Relaxed surfaces of Zr3Ga2 (P4/mbm)

Miller indices refer to the conventional cell with roughly a = 7.3 Å, c = 3.7 Å. A slab's termination, or an adsorbate's site, needn't be the most stable one. Unless it was free, the lattice is the bulk crystal's, which may come from another functional.

A (201) slab with O added as an adsorbate (16 Ga, 1 O and 24 Zr atoms), relaxed in RPBE with the first 20 atoms held:
41
Lattice="7.4101 0 0 0 10.5268 0 0 0 24.1939" pbc="T T F"
Ga 0.985 3.273 6.148
Ga 2.72 8.536 6.148
Zr 1.414 0.409 6.703
Zr 2.291 5.672 6.703
Zr 3.662 2.781 7.021
Zr 0.043 8.044 7.021
Ga 6.469 1.993 7.335
Ga 4.647 7.256 7.335
Zr 6.202 4.865 7.45
Zr 4.914 10.128 7.45
Ga 2.785 0.83 9.007
Ga 0.92 6.094 9.007
Zr 1.223 3.186 9.08
Zr 2.482 8.45 9.08
Zr 7.391 0.017 9.432
Zr 3.725 5.28 9.432
Zr 5.104 2.417 9.792
Zr 6.011 7.681 9.792
Ga 6.496 4.796 10.279
Ga 4.619 10.06 10.279
Ga 0.918 8.609 11.422
Ga 2.785 3.344 11.488
Zr 2.403 0.448 11.872
Zr 1.325 5.703 11.883
Zr 0.006 2.725 12.094
Zr 3.688 8.07 12.185
Zr 4.973 4.96 12.578
Zr 6.131 10.208 12.599
Ga 6.483 7.34 12.734
Ga 4.641 2.095 12.845
Ga 0.957 0.76 14.205
Ga 2.79 6.138 14.233
Zr 1.292 8.512 14.245
Zr 2.22 3.298 14.42
Zr 3.78 0.064 14.73
Zr 7.346 5.553 14.853
Zr 5.01 7.793 15.029
Zr 6.345 2.592 15.092
Ga 4.644 4.817 15.468
Ga 6.459 10.141 15.553
O 0.59 3.732 15.661

A (201) slab (16 Ga and 24 Zr atoms), relaxed in RPBE with the first 20 atoms held:
40
Lattice="7.4101 0 0 0 10.5268 0 0 0 24.1939" pbc="T T F"
Ga 0.985 3.273 6.148
Ga 2.72 8.536 6.148
Zr 1.414 0.409 6.703
Zr 2.291 5.672 6.703
Zr 3.662 2.781 7.021
Zr 0.043 8.044 7.021
Ga 6.469 1.993 7.335
Ga 4.647 7.256 7.335
Zr 6.202 4.865 7.45
Zr 4.914 10.128 7.45
Ga 2.785 0.83 9.007
Ga 0.92 6.094 9.007
Zr 1.223 3.186 9.08
Zr 2.482 8.45 9.08
Zr 7.391 0.017 9.432
Zr 3.725 5.28 9.432
Zr 5.104 2.417 9.792
Zr 6.011 7.681 9.792
Ga 6.496 4.796 10.279
Ga 4.619 10.06 10.279
Ga 2.793 3.315 11.415
Ga 0.913 8.578 11.416
Zr 2.309 0.429 11.903
Zr 1.395 5.69 11.905
Zr 0.018 2.819 12.24
Zr 3.684 8.093 12.249
Zr 4.932 4.919 12.621
Zr 6.181 10.18 12.618
Ga 4.623 2.018 12.693
Ga 6.492 7.276 12.688
Zr 2.479 3.276 14.244
Zr 1.205 8.532 14.244
Ga 0.936 0.874 14.353
Ga 2.762 6.144 14.361
Zr 3.748 0.094 14.691
Zr 7.367 5.358 14.698
Zr 6.001 2.479 14.991
Zr 5.115 7.744 14.982
Ga 4.694 4.874 15.553
Ga 6.416 10.142 15.554
